Relaxed surfaces of Sr2CrO4 (I4/mmm)

Miller indices refer to the conventional cell with roughly a = 3.8 Å, c = 12.5 Å. A slab's termination, or an adsorbate's site, needn't be the most stable one. Unless it was free, the lattice is the bulk crystal's, which may come from another functional.

A (001) slab with H added as an adsorbate (4 Cr, 1 H, 16 O and 8 Sr atoms, net moment 1 μB), relaxed in r2SCAN+U with the first 10 atoms held:
29
Lattice="0 5.4186 0 -5.4357 0 0 0 0 25.4556" pbc="T T F"
O -0.006 0.002 6.467
O -2.722 2.712 6.466
Sr -2.711 0.001 6.639
Sr -5.43 2.711 6.64
Cr -5.429 0.001 8.359
O -4.073 1.353 8.362
O -1.356 1.359 8.362
Cr -2.711 2.71 8.359
O -4.075 4.067 8.363
O -1.357 4.064 8.363
Sr -2.714 0.001 10.107
Sr -5.433 2.711 10.181
O -0.003 0.002 10.305
O -2.721 2.711 10.306
O -2.718 0.002 12.598
O 0 2.711 12.63
Sr 0 0.002 12.832
Sr -2.718 2.711 12.83
Cr -2.718 0.002 14.381
O -3.998 1.281 14.703
O -1.386 1.329 14.656
Cr 0 2.711 14.679
O -4.05 4.093 14.656
O -1.438 4.141 14.703
Sr -5.435 0.002 16.418
Sr -2.718 2.711 16.423
O -0.001 2.711 16.648
O -2.716 0.002 17.21
H -2.719 0.003 18.173

A (001) slab with H added as an adsorbate (4 Cr, 1 H, 16 O and 8 Sr atoms, net moment 1 μB), relaxed in r2SCAN+U with the first 10 atoms held:
29
Lattice="0 5.4186 0 -5.4357 0 0 0 0 25.4556" pbc="T T F"
O -0.006 0.002 6.467
O -2.722 2.712 6.466
Sr -2.711 0.001 6.639
Sr -5.43 2.711 6.64
Cr -5.429 0.001 8.359
O -4.073 1.353 8.362
O -1.356 1.359 8.362
Cr -2.711 2.71 8.359
O -4.075 4.067 8.363
O -1.357 4.064 8.363
Sr -2.715 0.001 10.132
Sr -5.432 2.71 10.162
O -0.003 0.002 10.304
O -2.721 2.71 10.305
O -2.718 0.001 12.56
O 0 2.711 12.699
Sr 0 0.001 12.812
Sr -2.718 2.711 12.813
Cr -2.718 0.001 14.44
O -4.073 1.357 14.67
O -1.363 1.36 14.67
Cr 0 2.711 14.652
O -4.072 4.062 14.671
O -1.362 4.064 14.67
Sr 0 0.002 16.33
Sr -2.717 2.711 16.339
O 0 2.711 16.553
O -2.717 0.002 17.117
H -2.718 0.001 18.079

A (001) slab (4 Cr, 16 O and 8 Sr atoms), relaxed in r2SCAN+U with the first 10 atoms held:
28
Lattice="0 5.4186 0 -5.4357 0 0 0 0 25.4556" pbc="T T F"
O -0.006 0.002 6.467
O -2.722 2.712 6.466
Sr -2.711 0.001 6.639
Sr -5.43 2.711 6.64
Cr -5.429 0.001 8.359
O -4.073 1.353 8.362
O -1.356 1.359 8.362
Cr -2.711 2.71 8.359
O -4.075 4.067 8.363
O -1.357 4.064 8.363
Sr -2.714 0 10.156
Sr -5.431 2.711 10.154
O -5.434 0 10.301
O -2.717 2.712 10.301
O -2.714 0.002 12.653
O -5.432 2.711 12.654
Sr -5.432 0.002 12.798
Sr -2.714 2.711 12.798
Cr -2.714 0.002 14.601
O -4.045 1.332 14.595
O -1.327 1.381 14.595
Cr -5.432 2.711 14.601
O -4.101 4.041 14.595
O -1.383 4.09 14.595
Sr -5.432 0.002 16.326
Sr -2.714 2.711 16.325
O -2.714 0.002 16.498
O -5.432 2.711 16.498
